Relaxed structures: Pnma ThSe2(001) on P63/mmc BN(0001)

1 cell of ThSe2(001) on 6 of BN(0001), with [010] along [1-100]; the film is strained by −1.4% and −2.2% in the plane and +1.7% along its normal. The learned potential PET-MAD placed the film on the substrate, for up to three pairs of terminations. DFT then relaxed up to 6 Å on each side of the interface, with the rest of the substrate held and the rest of the film rigid, and the same atoms of each slab alone.

The interface (36 B, 36 N, 20 Se and 10 Th atoms), relaxed in r2SCAN+rVV10:
102
Lattice="0 4.3341 0 -7.5069 0 0 0 0 56" pbc="T T F"
N -6.239 0.723 6.964
N -3.737 0.723 6.964
N -1.235 0.723 6.964
B -7.49 1.445 6.964
B -4.988 1.445 6.964
B -2.486 1.445 6.964
N -7.49 2.89 6.964
N -4.988 2.89 6.964
N -2.486 2.89 6.964
B -6.239 3.612 6.964
B -3.737 3.612 6.964
B -1.234 3.612 6.964
B -6.265 0.713 10.287
B -3.763 0.713 10.287
B -1.261 0.713 10.287
N -5.014 1.436 10.287
N -2.512 1.436 10.287
N -0.01 1.436 10.287
B -5.014 2.88 10.287
B -2.512 2.88 10.287
B -0.01 2.88 10.287
N -6.266 3.603 10.287
N -3.763 3.603 10.287
N -1.261 3.603 10.287
N -6.256 0.722 13.655
N -3.753 0.722 13.655
N -1.251 0.722 13.655
B -5.005 1.445 13.655
B -2.502 1.445 13.655
B 0 1.445 13.655
N -5.005 2.889 13.655
N -2.502 2.889 13.655
N 0 2.889 13.655
B -6.256 3.612 13.655
B -3.753 3.612 13.655
B -1.251 3.612 13.655
B -6.256 0.722 16.891
B -3.753 0.722 16.891
B -1.251 0.722 16.891
N -5.005 1.445 16.891
N -2.502 1.445 16.891
N 0 1.445 16.891
B -5.005 2.889 16.891
B -2.502 2.889 16.891
B 0 2.889 16.891
N -6.256 3.612 16.891
N -3.753 3.612 16.891
N -1.251 3.612 16.891
N -6.255 0.747 20.192
N -3.753 0.747 20.193
N -1.251 0.747 20.205
B -7.506 1.47 20.2
B -5.004 1.47 20.191
B -2.502 1.469 20.196
N -5.004 2.914 20.188
N -2.501 2.914 20.2
N 0 2.914 20.199
B -6.255 3.637 20.194
B -3.753 3.637 20.195
B -1.25 3.636 20.201
N -5.008 1.502 23.445
B -5.009 2.947 23.44
N -3.753 3.669 23.384
B -6.259 0.778 23.474
B -3.766 0.774 23.478
N -0.005 1.502 23.493
B -7.505 2.945 23.522
B -2.511 2.954 23.521
N -6.26 3.669 23.463
B -1.247 0.78 23.562
N -2.511 1.503 23.628
N -1.256 3.669 23.573
Se -4.415 3.748 26.532
Se -7.214 1.583 27.113
Th -2.655 1.582 27.176
Se -1.726 3.749 28.784
Th -6.378 3.752 29.018
Se -4.304 1.584 29.61
Se -0.512 1.579 31.122
Th -2.629 3.738 31.519
Se -5.559 3.756 31.992
Se -3.421 1.576 33.316
Th -6.353 1.593 33.791
Se -0.957 3.751 34.181
Se -4.711 3.754 35.745
Th -2.598 1.592 36.137
Se -7.175 1.574 36.613
Se -1.808 3.756 37.935
Th -6.383 3.735 38.409
Se -4.273 1.577 38.802
Se -0.517 1.58 40.367
Th -2.629 3.738 40.76
Se -5.559 3.756 41.233
Se -3.421 1.576 42.556
Th -6.353 1.593 43.032
Se -0.973 3.751 43.418
Se -4.679 3.745 45.103
Th -2.519 1.578 45.42
Se -7.203 1.577 45.778
Se -2.045 3.745 47.431
Th -6.573 3.746 47.619
Se -5.613 1.576 49.119

The strained slab of Pnma ThSe2(001) alone (20 Se and 10 Th atoms), relaxed in r2SCAN+rVV10:
30
Lattice="0 4.3341 0 -7.5069 0 0 0 0 38.4" pbc="T T F"
Se -3.686 3.768 7.58
Th -2.519 1.601 8.908
Se -7.025 1.601 9.07
Se -1.781 3.767 10.671
Th -6.476 3.768 11.028
Se -4.317 1.602 11.387
Se -0.524 1.595 13.033
Th -2.652 3.753 13.41
Se -5.582 3.771 13.883
Se -3.444 1.591 15.206
Th -6.376 1.608 15.682
Se -0.98 3.766 16.071
Se -4.734 3.769 17.636
Th -2.621 1.607 18.028
Se -7.198 1.589 18.503
Se -1.831 3.771 19.826
Th -6.406 3.749 20.299
Se -4.296 1.591 20.693
Se -0.54 1.595 22.258
Th -2.652 3.753 22.651
Se -5.582 3.771 23.123
Se -3.444 1.591 24.447
Th -6.376 1.608 24.922
Se -0.996 3.765 25.309
Se -4.702 3.76 26.994
Th -2.542 1.593 27.31
Se -7.226 1.591 27.669
Se -2.068 3.76 29.322
Th -6.596 3.761 29.51
Se -5.636 1.591 31.009
